Relaxed structures from a DFT study of interstitial H in amorphous In-Ga-Zn oxide (In:Ga:Zn = 10:1:1)

They can include metastable forms and reference structures, such as a clean host or a free molecule. Learned potentials proposed many of the starting structures, and made any amorphous part.

A periodic cell (Ga6HIn60O105Zn6, charge +1), relaxed in HSE06:
178
Lattice="13.2396 0 0 0 13.2396 0 0 0 13.2396" pbc="T T T"
In 5.218 2.725 0.003
O 9.72 10.316 0.005
O 4.978 7.882 0.37
Zn 9.097 12.164 0.39
O 0.972 3.404 0.465
In 8.423 3.624 0.453
In 0.827 7.95 0.536
In 6.187 9.734 0.495
O 9.377 1.746 0.586
O 7.928 5.766 0.599
In 2.113 11.418 0.596
O 7.024 11.722 0.647
O 11.412 12.612 0.643
O 5.947 1 0.889
In 6.016 6.095 1.038
O 3.43 2.817 1.083
O 2.509 6.726 1.078
O 1.603 0.362 1.171
In 11.077 5.587 1.197
In 9.399 8.527 1.268
O 3.92 12.133 1.284
O 6.431 3.766 1.426
O 2.264 9.437 1.446
O 0.23 11.096 1.509
O 12.013 1.765 1.729
In 3.21 4.836 1.653
O 7.437 8.632 1.717
In 12.954 13.097 2.067
O 9.564 4.072 2.212
In 7.077 0.006 2.324
In 0.134 3.301 2.325
In 3.78 8.162 2.343
O 5.098 9.963 2.36
O 9.074 12.649 2.391
In 3.002 1.387 2.495
O 0.021 7.879 2.519
O 10.6 9.721 2.487
In 9.907 1.905 2.577
O 10.185 6.931 2.604
O 4.767 5.974 2.711
O 12.182 4.833 2.932
Ga 4.332 11.584 3.025
Ga 6.436 3.05 3.128
O 1.802 4.773 3.183
In 1.014 9.783 3.154
O 7.791 1.797 3.278
Zn 6.589 9.012 3.427
In 8.816 5.544 3.476
O 1.342 2.147 3.593
O 4.821 2.33 3.6
In 9.51 11.026 3.574
In 11.529 8.277 3.703
O 3.407 13.194 3.824
In 0.918 6.539 3.948
O 2.844 10.749 3.943
O 5.878 12.422 3.88
O 2.302 8.104 4.034
O 0.209 12.835 4.07
O 7.655 7.108 4.162
O 10.827 1.531 4.345
O 6.991 4.413 4.321
O 5.002 8.169 4.27
O 7.866 10.076 4.475
O 12.814 9.839 4.599
In 5.67 6.213 4.672
In 5.016 0.873 5.037
In 1.853 3.664 5.04
O 12.293 6.754 5.005
In 11.679 4.76 5.139
In 12.801 1.252 5.167
O 9.637 4.745 5.235
In 2.026 12.339 5.193
O 10.394 11.769 5.256
O 10.402 8.783 5.429
In 3.511 9.265 5.375
O 13.031 3.285 5.534
In 9.781 0.453 5.732
O 1.459 5.59 5.813
In 8.446 8.229 5.763
O 4.431 5.139 6.011
In 7.011 11.287 6
O 7.813 13.135 5.963
In 8.011 3.634 6.052
In 11.552 10.391 6.228
O 3.027 2.597 6.296
O 5.17 10.349 6.284
O 6.199 2.264 6.442
O 3.802 13.202 6.428
O 0.934 0.293 6.611
O 6.598 7.039 6.551
O 2.446 10.747 6.634
H 7.206 6.301 6.806
Zn 11.602 7.479 6.783
O 11.566 0.663 6.914
O 9.081 2.107 6.957
In 2.961 6.213 7.012
O 3.79 8.037 7.093
O 7.677 9.644 7.174
In 4.694 3.471 7.259
O 11.605 5.529 7.411
O 12.648 9.061 7.445
O 9.578 7.499 7.586
O 7.825 4.983 7.673
In 5.668 8.799 7.7
In 7.33 0.896 7.803
In 2.514 1.101 7.81
Zn 1.232 9.929 7.846
In 4.198 11.624 7.752
O 6.314 12.283 8.102
Ga 12.9 13.188 8.079
O 10.539 10.746 8.314
In 9.715 5.568 8.446
In 10.609 1.964 8.514
In 13.124 4.806 8.589
O 12.637 2.836 8.744
Zn 6.538 6.078 8.693
In 9.014 9.208 8.741
O 0.136 11.436 8.687
O 1.877 5.582 8.752
O 3.576 2.568 8.891
O 5.023 4.848 8.918
O 8.923 0.569 9.232
O 6.909 7.956 9.151
O 4.86 10.148 9.225
O 3.551 12.975 9.182
O 0.973 0.697 9.27
O 6.493 1.994 9.434
O 2.102 9.202 9.395
O 11.667 0.405 9.532
O 9.883 3.662 9.469
In 12.1 9.706 9.477
O 12.898 7.8 9.965
In 10.188 12.19 9.989
O 8.343 10.775 10.149
In 6.363 11.351 10.051
In 3.12 4.206 10.169
In 1.652 7.371 10.212
In 4.573 1.173 10.268
Ga 13.168 1.929 10.349
In 6.407 3.852 10.371
O 10.327 8.827 10.39
O 10.08 6.076 10.471
O 12.503 5.102 10.589
In 0.647 12.234 10.656
O 7.034 5.765 10.803
O 4.18 7.589 10.866
In 3.399 9.755 10.949
O 1.459 3.017 10.996
Ga 10.837 4.226 10.982
In 7.975 1.081 11.071
In 6.126 7.738 11.052
O 11.983 11.218 11.056
O 6.215 13.133 11.128
O 4.652 3.202 11.285
O 2.283 5.684 11.44
O 11.721 2.61 11.474
In 11.642 7.341 11.529
Zn 9.045 9.649 11.615
O 2.119 11.286 11.769
O 0.216 0.675 11.866
O 5.207 10.549 11.949
O 9.516 13.125 11.852
O 7.362 2.851 11.994
In 8.713 6.343 12.014
O 2.165 8.258 12.115
O 3.768 0.846 12.197
In 0.556 4.643 12.155
O 7.669 8.357 12.162
Ga 3.489 6.887 12.589
O 10.099 4.554 12.684
In 1.894 1.688 12.751
O 12.551 8.886 12.755
In 11.206 1.171 12.864
In 5.232 12.636 12.975
O 10.238 7.264 13.114
O 4.46 5.263 13.151
O 12.766 6.142 13.194
In 11.83 10.706 13.202

A periodic cell (Ga6HIn60O105Zn6, charge -1), relaxed in r2SCAN:
178
Lattice="13.2396 0 0 0 13.2396 0 0 0 13.2396" pbc="T T T"
Zn 9.039 12.128 0.407
O 0.936 3.369 0.483
In 8.432 3.539 0.525
O 4.953 7.836 0.459
In 5.996 9.843 0.465
O 9.382 1.668 0.586
In 0.825 7.896 0.556
In 2.322 11.322 0.561
O 6.974 11.8 0.732
O 11.38 12.528 0.685
O 6.013 1.127 0.87
O 8.047 5.788 0.89
O 1.568 0.317 1.126
O 3.421 2.765 1.07
In 6.064 6.099 1.099
O 2.506 6.644 1.088
In 11.116 5.55 1.26
In 9.366 8.479 1.279
O 6.467 3.789 1.47
O 2.299 9.365 1.484
O 0.306 11.025 1.486
O 7.362 8.64 1.559
O 3.895 12.454 1.556
In 3.235 4.773 1.706
O 12.019 1.681 1.752
In 12.985 12.993 2.06
O 9.65 3.982 2.256
In 7.024 0.017 2.38
In 3.059 1.217 2.427
In 0.141 3.225 2.362
In 3.772 8.099 2.389
O 10.613 9.704 2.447
O 5.061 10.039 2.407
O 9.069 12.67 2.429
O 13.231 7.832 2.531
In 9.916 1.771 2.586
O 10.182 6.905 2.651
O 4.768 5.93 2.764
O 12.251 4.825 2.99
Ga 6.417 3.026 3.155
O 1.815 4.712 3.223
In 0.995 9.75 3.155
Ga 4.325 11.612 3.176
O 7.793 1.791 3.314
Zn 6.579 8.988 3.34
In 8.747 5.5 3.399
O 1.358 2.051 3.598
O 4.8 2.29 3.563
In 9.499 10.989 3.571
In 11.493 8.247 3.735
In 0.862 6.46 3.971
O 2.81 10.715 3.987
O 5.862 12.449 4.024
O 3.338 13.21 4.006
O 7.599 7.111 4.06
O 2.253 8.036 4.092
O 0.174 12.739 4.097
O 4.968 8.187 4.242
O 10.834 1.575 4.391
O 6.964 4.387 4.356
O 7.82 10.051 4.413
O 12.795 9.782 4.626
In 5.671 6.233 4.729
In 1.898 3.584 5.043
O 12.249 6.711 5.047
In 12.818 1.213 5.146
In 4.854 0.968 5.16
In 11.632 4.693 5.176
O 10.45 11.759 5.205
O 9.575 4.798 5.257
In 1.972 12.262 5.275
O 10.308 8.76 5.426
In 3.476 9.225 5.415
O 13.048 3.244 5.55
In 9.794 0.416 5.736
In 8.349 8.107 5.792
O 1.405 5.492 5.87
In 6.944 11.268 5.928
O 4.364 5.098 5.982
O 7.853 13.073 6.02
In 8.002 3.618 6.083
O 3.152 2.453 6.204
O 5.12 10.33 6.333
In 11.522 10.333 6.254
O 6.199 2.236 6.463
O 6.503 7.127 6.524
O 0.926 0.294 6.637
O 3.792 13.115 6.561
O 2.408 10.693 6.699
Zn 11.553 7.407 6.807
O 11.565 0.626 6.928
O 9.098 2.08 6.953
In 2.924 6.202 7.015
O 3.721 8.035 7.162
O 7.682 9.654 7.155
In 4.706 3.471 7.272
O 11.563 5.434 7.419
O 12.654 8.947 7.45
O 9.581 7.396 7.585
In 5.677 8.775 7.718
In 7.341 0.841 7.827
In 2.522 1.039 7.866
O 7.782 4.664 7.944
Zn 1.195 9.834 7.869
In 4.193 11.562 7.882
Ga 12.89 13.145 8.079
Zn 6.515 6.109 8.17
O 10.585 10.658 8.23
O 6.301 12.245 8.166
In 10.603 1.922 8.524
In 9.672 5.487 8.495
In 13.134 4.774 8.573
O 12.64 2.796 8.743
In 9.022 9.15 8.709
O 0.106 11.389 8.669
O 1.882 5.554 8.783
O 3.564 2.565 8.865
O 5.043 4.909 8.855
O 7.003 7.849 9.111
O 8.938 0.569 9.261
O 0.956 0.663 9.293
O 3.524 12.944 9.296
O 6.509 1.958 9.444
O 2.091 9.166 9.422
O 4.867 10.109 9.354
O 9.882 3.59 9.53
In 12.07 9.643 9.482
O 11.676 0.358 9.554
O 12.877 7.74 9.969
O 8.516 10.839 10.008
In 10.191 12.157 9.999
In 6.487 11.267 10.096
In 6.535 3.924 10.213
In 3.171 4.204 10.168
In 1.651 7.328 10.235
In 4.624 1.163 10.281
Ga 13.171 1.922 10.361
O 10.258 8.783 10.437
O 10.097 5.998 10.511
O 12.533 5.064 10.591
In 0.535 12.214 10.669
O 1.477 2.99 10.995
Ga 10.865 4.185 11.006
O 4.267 7.623 10.972
In 6.279 7.74 11.04
In 3.333 9.749 11.036
In 7.973 1.075 11.122
O 6.966 5.707 11.138
O 11.901 11.163 11.057
O 4.745 3.22 11.194
O 6.223 13.056 11.181
O 11.734 2.592 11.497
O 2.343 5.647 11.47
In 11.602 7.319 11.542
Zn 8.825 9.639 11.6
O 6.747 9.736 11.668
O 1.844 11.159 11.784
O 0.145 0.671 11.891
O 9.516 13.088 11.886
O 7.409 2.901 11.972
H 8.05 7.898 11.989
In 8.758 6.146 12.132
O 2.142 8.188 12.142
O 3.748 0.883 12.191
In 0.589 4.625 12.167
Ga 3.542 6.859 12.617
O 4.336 10.781 12.64
O 10.103 4.48 12.727
In 1.871 1.674 12.762
O 12.537 8.831 12.761
In 11.233 1.095 12.862
In 5.174 12.751 13.066
In 5.226 2.866 13.2
O 4.519 5.182 13.212
O 12.78 6.098 13.217
O 10.274 7.182 13.185
O 9.636 10.257 13.209
In 11.796 10.635 13.224

A periodic cell (Ga6HIn60O105Zn6, charge -1), relaxed in HSE06:
178
Lattice="13.2396 0 0 0 13.2396 0 0 0 13.2396" pbc="T T T"
Zn 9 12.106 0.397
O 0.92 3.366 0.457
In 8.414 3.544 0.514
O 4.952 7.837 0.518
In 5.994 9.836 0.462
In 2.311 11.293 0.548
O 9.383 1.688 0.605
In 0.824 7.889 0.569
O 6.937 11.8 0.71
O 11.424 12.542 0.665
O 8.003 5.764 0.81
O 5.969 1.108 0.862
O 1.557 0.368 1.132
O 3.416 2.793 1.102
In 6.052 6.088 1.116
O 2.51 6.647 1.097
In 11.097 5.54 1.242
In 9.366 8.475 1.279
O 6.458 3.768 1.473
O 2.287 9.361 1.488
O 0.328 11.049 1.497
O 3.846 12.435 1.531
O 7.379 8.677 1.571
In 3.247 4.794 1.737
O 12.009 1.686 1.755
In 12.998 13.013 2.056
In 0.144 3.222 2.334
O 9.598 3.992 2.251
In 7.017 0.022 2.351
In 3.041 1.233 2.431
In 3.777 8.127 2.392
O 5.057 10.049 2.403
O 9.036 12.628 2.399
O 0.009 7.833 2.545
O 10.571 9.677 2.484
In 9.91 1.814 2.594
O 10.182 6.886 2.638
O 4.787 5.908 2.788
O 12.202 4.771 2.947
Ga 6.429 3.028 3.167
O 1.795 4.738 3.22
In 0.994 9.763 3.157
Ga 4.314 11.624 3.152
O 7.792 1.777 3.289
Zn 6.58 9.012 3.346
In 8.772 5.493 3.442
O 1.363 2.085 3.581
O 4.817 2.291 3.585
In 9.476 10.991 3.567
In 11.497 8.23 3.724
In 0.907 6.497 3.989
O 2.81 10.731 3.991
O 5.854 12.469 3.978
O 3.341 13.222 3.991
O 7.622 7.091 4.089
O 2.271 8.072 4.09
O 0.191 12.771 4.089
O 4.975 8.187 4.232
O 10.819 1.506 4.377
O 6.99 4.373 4.376
O 7.824 10.051 4.441
O 12.777 9.779 4.605
In 5.687 6.242 4.744
In 1.872 3.592 5.034
O 12.279 6.696 5.021
In 4.898 0.936 5.132
In 11.658 4.7 5.138
In 12.801 1.207 5.153
O 9.615 4.753 5.248
O 10.413 11.72 5.222
In 1.988 12.283 5.271
O 10.329 8.694 5.443
In 3.497 9.247 5.41
O 13.034 3.237 5.528
In 9.794 0.388 5.751
In 8.355 8.098 5.816
O 1.444 5.508 5.851
O 4.404 5.119 6.017
In 6.982 11.251 5.975
O 7.851 13.065 6.034
In 8.026 3.612 6.096
O 3.1 2.503 6.239
In 11.508 10.298 6.239
O 5.142 10.34 6.338
O 6.195 2.226 6.475
O 6.504 7.143 6.532
O 3.805 13.147 6.545
O 0.929 0.29 6.634
O 2.429 10.713 6.697
Zn 11.567 7.402 6.798
O 11.57 0.616 6.92
O 9.1 2.059 6.955
In 2.94 6.198 7.023
O 3.726 8.034 7.132
O 7.695 9.642 7.169
In 4.699 3.459 7.264
O 11.59 5.452 7.426
O 12.663 8.957 7.45
O 9.576 7.402 7.614
In 5.665 8.776 7.717
In 7.337 0.846 7.834
In 2.519 1.055 7.855
O 7.836 4.692 7.9
Zn 1.223 9.847 7.885
In 4.215 11.591 7.865
Ga 12.896 13.14 8.078
Zn 6.54 6.096 8.174
O 10.586 10.645 8.223
O 6.316 12.245 8.171
In 10.602 1.918 8.528
In 9.702 5.498 8.505
In 13.131 4.752 8.581
O 12.643 2.782 8.739
In 9.027 9.158 8.716
O 0.114 11.385 8.685
O 1.87 5.554 8.771
O 3.569 2.562 8.875
O 5.058 4.877 8.854
O 6.974 7.866 9.104
O 8.927 0.585 9.275
O 0.953 0.66 9.284
O 4.863 10.132 9.342
O 3.534 12.968 9.26
O 2.121 9.119 9.42
O 11.661 0.342 9.53
O 6.494 1.95 9.458
O 9.932 3.608 9.511
In 12.057 9.654 9.466
O 12.865 7.78 10.018
O 8.514 10.858 9.998
In 10.181 12.171 10.009
In 6.483 11.26 10.099
In 6.493 3.899 10.242
In 3.161 4.189 10.164
In 1.62 7.319 10.25
In 4.609 1.161 10.285
Ga 13.175 1.922 10.361
O 10.244 8.798 10.444
O 10.135 6.001 10.521
O 12.562 5.035 10.589
In 0.535 12.215 10.668
O 1.474 2.996 10.995
Ga 10.888 4.181 11.01
O 7.018 5.7 11.03
O 4.303 7.654 11.037
In 6.306 7.733 11.032
In 3.337 9.729 11.034
O 11.898 11.165 11.047
In 7.944 1.059 11.121
O 4.723 3.217 11.224
O 6.2 13.045 11.177
O 2.355 5.649 11.449
O 11.713 2.558 11.486
In 11.584 7.361 11.571
Zn 8.826 9.672 11.601
O 6.763 9.736 11.667
O 1.847 11.155 11.771
O 0.159 0.668 11.869
O 9.49 13.092 11.893
O 7.405 2.88 11.973
H 7.994 7.862 12.03
In 8.76 6.129 12.1
O 2.13 8.169 12.146
O 3.727 0.882 12.185
In 0.61 4.647 12.169
Ga 3.547 6.867 12.638
O 4.336 10.761 12.627
O 10.107 4.474 12.726
In 1.856 1.674 12.752
O 12.519 8.84 12.822
In 11.209 1.109 12.882
In 5.14 12.738 13.057
In 5.202 2.854 13.226
O 4.513 5.197 13.227
O 12.769 6.104 13.206
O 10.245 7.179 13.181
O 9.654 10.257 13.215
In 11.8 10.659 13.204

A periodic cell (Ga6HIn60O105Zn6, charge -1), relaxed in r2SCAN:
178
Lattice="13.2396 0 0 0 13.2396 0 0 0 13.2396" pbc="T T T"
O 12.778 6.114 0.004
O 9.705 10.302 0.039
O 0.888 3.32 0.446
O 4.973 7.876 0.399
In 6.239 9.722 0.404
Zn 9.096 12.18 0.397
In 8.423 3.569 0.485
In 0.823 7.93 0.546
O 9.355 1.677 0.569
In 2.122 11.439 0.625
O 7.059 11.765 0.64
O 11.367 12.567 0.676
O 5.972 1.062 0.856
O 8.044 5.844 0.939
O 3.406 2.789 0.997
In 6.047 6.086 1.024
O 1.54 0.338 1.144
O 2.51 6.708 1.103
In 11.116 5.553 1.256
O 3.892 12.319 1.347
O 6.438 3.78 1.381
In 9.448 8.52 1.354
O 2.268 9.455 1.433
O 0.211 11.063 1.53
O 11.984 1.72 1.743
In 3.261 4.806 1.663
O 7.483 8.741 1.723
In 12.919 13.054 2.104
O 9.646 3.998 2.224
In 7.055 0.024 2.329
In 0.126 3.249 2.333
In 3.803 8.195 2.303
O 5.107 10.061 2.265
In 3.036 1.309 2.402
O 9.094 12.701 2.435
O 0.004 7.853 2.523
O 10.679 9.727 2.536
In 9.897 1.82 2.58
O 4.787 5.954 2.708
O 10.255 6.919 2.659
O 12.242 4.834 2.996
Ga 4.342 11.621 3.047
Ga 6.408 3.066 3.099
O 1.793 4.663 3.115
In 1.007 9.763 3.169
O 7.775 1.822 3.267
In 8.763 5.534 3.362
Zn 6.587 9.126 3.389
O 4.779 2.347 3.513
O 1.316 2.05 3.593
In 9.509 11.024 3.578
In 11.561 8.236 3.794
In 0.961 6.464 3.879
O 2.856 10.745 3.933
O 5.853 12.474 3.905
O 3.357 13.219 3.87
O 2.288 8.101 3.985
O 7.681 7.157 4.06
O 0.158 12.768 4.111
O 5.004 8.247 4.152
O 6.998 4.422 4.273
O 10.855 1.596 4.378
O 7.866 10.097 4.482
In 5.746 6.319 4.625
O 12.844 9.795 4.676
In 1.902 3.583 5.001
In 4.888 0.979 5.079
O 12.414 6.701 5.101
In 12.833 1.264 5.171
In 11.641 4.728 5.166
O 9.591 4.819 5.218
In 2.001 12.294 5.215
O 10.422 11.765 5.256
In 3.514 9.23 5.358
O 10.38 8.714 5.485
O 13.095 3.317 5.596
In 9.804 0.452 5.731
H 3.591 5.402 5.747
O 1.914 5.594 5.652
O 4.516 5.047 5.783
In 8.394 8.126 5.81
O 7.835 13.142 5.946
In 8.003 3.647 6.028
In 7.003 11.296 6.014
O 3.163 2.472 6.167
O 5.156 10.348 6.263
In 11.519 10.362 6.278
O 6.177 2.29 6.413
O 6.538 7.149 6.454
O 3.781 13.129 6.458
O 0.937 0.302 6.622
O 2.419 10.706 6.65
Zn 11.546 7.411 6.848
O 11.576 0.658 6.925
O 9.099 2.115 6.938
O 3.785 7.931 7.007
In 1.949 6.97 7.2
O 7.693 9.658 7.195
In 4.663 3.524 7.252
O 11.515 5.439 7.44
O 12.615 8.993 7.481
O 9.569 7.421 7.628
In 5.662 8.749 7.644
In 7.327 0.905 7.766
In 2.536 1.055 7.82
Zn 1.192 9.871 7.834
In 4.186 11.564 7.778
O 7.782 4.673 7.892
Zn 6.458 6.079 8.036
O 6.31 12.276 8.09
Ga 12.893 13.166 8.083
O 10.522 10.694 8.334
In 10.579 1.936 8.533
In 9.624 5.501 8.518
In 13.044 4.787 8.671
O 0.122 11.406 8.662
O 3.549 2.581 8.839
O 12.579 2.804 8.781
O 5.097 4.898 8.845
O 1.787 5.516 8.842
In 8.967 9.131 8.782
O 6.986 7.798 9.062
O 8.925 0.528 9.204
O 4.894 10.08 9.233
O 3.578 12.948 9.225
O 0.977 0.672 9.278
O 6.521 1.993 9.393
O 2.065 9.25 9.445
In 12.087 9.665 9.514
O 11.67 0.371 9.553
O 9.804 3.578 9.579
O 12.878 7.747 9.97
In 10.173 12.144 9.989
In 3.125 4.243 10.136
In 6.367 11.357 10.051
In 4.623 1.214 10.232
In 6.548 3.939 10.19
O 8.34 10.745 10.183
In 1.648 7.376 10.273
Ga 13.144 1.894 10.36
O 10.305 8.789 10.437
O 9.972 6.038 10.539
In 0.656 12.192 10.649
O 12.406 5.114 10.668
O 4.164 7.595 10.887
In 6.147 7.563 10.902
O 1.443 3.006 10.974
In 3.427 9.76 10.977
In 8.008 1.108 11.059
Ga 10.769 4.19 11.052
O 11.988 11.188 11.074
O 6.244 13.157 11.12
O 4.726 3.261 11.159
O 6.947 5.668 11.259
O 11.72 2.607 11.515
O 2.285 5.675 11.51
In 11.611 7.276 11.533
Zn 9.016 9.611 11.661
O 2.14 11.303 11.796
O 9.539 13.105 11.84
O 0.184 0.64 11.868
O 7.389 2.886 11.95
O 5.178 10.637 11.971
O 3.793 0.893 12.164
In 0.545 4.614 12.165
In 8.684 6.336 12.187
O 2.172 8.27 12.152
O 7.561 8.385 12.155
Ga 3.501 6.876 12.612
In 1.89 1.676 12.72
O 12.553 8.852 12.727
O 10.068 4.551 12.754
In 11.221 1.12 12.859
In 5.242 12.674 12.976
In 5.225 2.783 13.136
O 4.477 5.232 13.157
O 10.257 7.268 13.162
In 11.824 10.664 13.226

A periodic cell (Ga6HIn60O105Zn6, charge -1), relaxed in HSE06:
178
Lattice="13.2396 0 0 0 13.2396 0 0 0 13.2396" pbc="T T T"
O 12.767 6.116 0.003
O 9.726 10.295 0.032
O 0.876 3.319 0.428
In 6.226 9.719 0.414
Zn 9.072 12.147 0.385
In 8.403 3.569 0.471
O 4.975 7.878 0.453
O 9.352 1.691 0.591
In 0.822 7.932 0.559
In 2.103 11.443 0.617
O 7.032 11.758 0.608
O 11.396 12.581 0.654
O 5.957 1.045 0.826
O 8.005 5.831 0.882
O 3.4 2.816 1.034
In 6.028 6.075 1.04
O 2.519 6.727 1.123
O 1.548 0.36 1.153
In 11.097 5.544 1.238
In 9.455 8.518 1.347
O 3.877 12.282 1.311
O 6.429 3.754 1.375
O 2.252 9.469 1.436
O 0.214 11.086 1.535
O 11.981 1.724 1.748
In 3.262 4.831 1.692
O 7.511 8.802 1.731
In 12.925 13.072 2.095
O 9.591 4.005 2.213
In 7.057 0.029 2.288
In 0.128 3.257 2.313
In 3.798 8.237 2.302
O 5.107 10.068 2.274
In 3.009 1.35 2.431
O 9.062 12.649 2.407
O 0.026 7.854 2.539
In 9.894 1.861 2.588
O 10.254 6.905 2.642
O 10.641 9.705 2.568
O 4.813 5.903 2.732
O 12.173 4.773 2.955
Ga 4.331 11.635 3.022
Ga 6.419 3.068 3.103
O 1.759 4.697 3.109
O 7.774 1.807 3.24
In 1.005 9.779 3.171
In 8.782 5.527 3.387
Zn 6.589 9.139 3.396
O 4.798 2.34 3.534
O 1.322 2.094 3.585
In 9.477 11.014 3.58
In 11.565 8.221 3.778
O 5.846 12.503 3.844
O 3.358 13.228 3.85
In 1.015 6.509 3.908
O 2.857 10.761 3.938
O 2.306 8.145 3.982
O 7.699 7.136 4.077
O 5.004 8.236 4.136
O 0.182 12.803 4.096
O 7.027 4.403 4.285
O 10.839 1.525 4.362
O 7.862 10.092 4.517
In 5.76 6.323 4.633
O 12.826 9.794 4.652
In 4.943 0.936 5.044
In 1.872 3.608 5.008
In 11.661 4.737 5.125
O 12.437 6.686 5.069
In 12.818 1.257 5.175
O 9.627 4.771 5.194
In 2.02 12.317 5.211
O 10.391 11.73 5.268
In 3.534 9.247 5.36
O 10.393 8.663 5.486
O 13.071 3.307 5.567
O 1.962 5.604 5.639
In 9.806 0.424 5.746
O 4.553 5.057 5.809
H 3.626 5.391 5.751
In 8.401 8.114 5.83
In 8.032 3.638 6.029
O 7.839 13.124 5.964
In 7.048 11.274 6.08
O 3.103 2.526 6.211
In 11.503 10.331 6.255
O 5.18 10.362 6.268
O 6.176 2.27 6.419
O 3.801 13.163 6.438
O 6.544 7.167 6.451
O 0.942 0.304 6.614
O 2.437 10.733 6.65
Zn 11.582 7.406 6.85
O 11.581 0.65 6.917
O 9.102 2.092 6.938
O 3.789 7.958 6.997
In 4.661 3.509 7.244
In 1.952 6.96 7.221
O 7.709 9.639 7.217
O 11.541 5.455 7.449
O 12.598 9.027 7.485
In 5.648 8.747 7.645
O 9.573 7.431 7.651
In 7.324 0.91 7.772
In 2.535 1.071 7.807
O 7.852 4.705 7.829
Zn 1.216 9.88 7.848
In 4.201 11.588 7.758
Zn 6.497 6.066 8.022
O 6.326 12.278 8.097
Ga 12.9 13.168 8.082
O 10.508 10.708 8.354
In 10.581 1.936 8.538
In 9.659 5.514 8.526
In 13.05 4.775 8.678
O 0.129 11.413 8.676
O 12.576 2.8 8.786
O 5.146 4.862 8.822
In 8.979 9.137 8.793
O 3.566 2.57 8.851
O 1.796 5.45 8.855
O 6.954 7.801 9.055
O 8.917 0.54 9.215
O 4.892 10.104 9.22
O 3.585 12.969 9.189
O 0.975 0.678 9.266
O 6.513 1.984 9.408
O 11.658 0.364 9.535
O 2.083 9.251 9.468
In 12.074 9.68 9.507
O 9.846 3.598 9.559
O 12.875 7.787 10.018
In 6.36 11.347 10.048
In 10.164 12.155 9.991
In 3.091 4.21 10.14
In 4.609 1.208 10.235
In 6.5 3.918 10.223
O 8.325 10.742 10.189
In 1.638 7.38 10.264
Ga 13.141 1.891 10.363
O 10.302 8.798 10.441
O 9.996 6.041 10.55
In 0.656 12.195 10.642
O 12.424 5.094 10.673
In 6.156 7.545 10.891
O 4.187 7.628 10.943
O 1.433 3.003 10.989
In 3.424 9.757 10.987
In 7.977 1.09 11.055
Ga 10.785 4.186 11.054
O 11.992 11.191 11.068
O 6.218 13.141 11.108
O 4.701 3.262 11.186
O 6.976 5.663 11.197
O 11.696 2.573 11.509
O 2.289 5.682 11.5
In 11.606 7.301 11.555
Zn 9 9.601 11.666
O 2.125 11.3 11.797
O 9.512 13.106 11.839
O 0.204 0.634 11.85
O 7.391 2.869 11.942
O 5.164 10.624 11.974
O 3.777 0.902 12.163
In 0.562 4.637 12.169
In 8.683 6.324 12.169
O 2.154 8.254 12.155
O 7.549 8.368 12.153
Ga 3.494 6.884 12.626
In 1.874 1.672 12.721
O 10.066 4.538 12.753
O 12.53 8.854 12.789
In 11.185 1.13 12.875
In 5.221 12.661 12.962
In 5.194 2.765 13.157
O 4.462 5.251 13.175
O 10.236 7.261 13.158
In 11.83 10.686 13.204
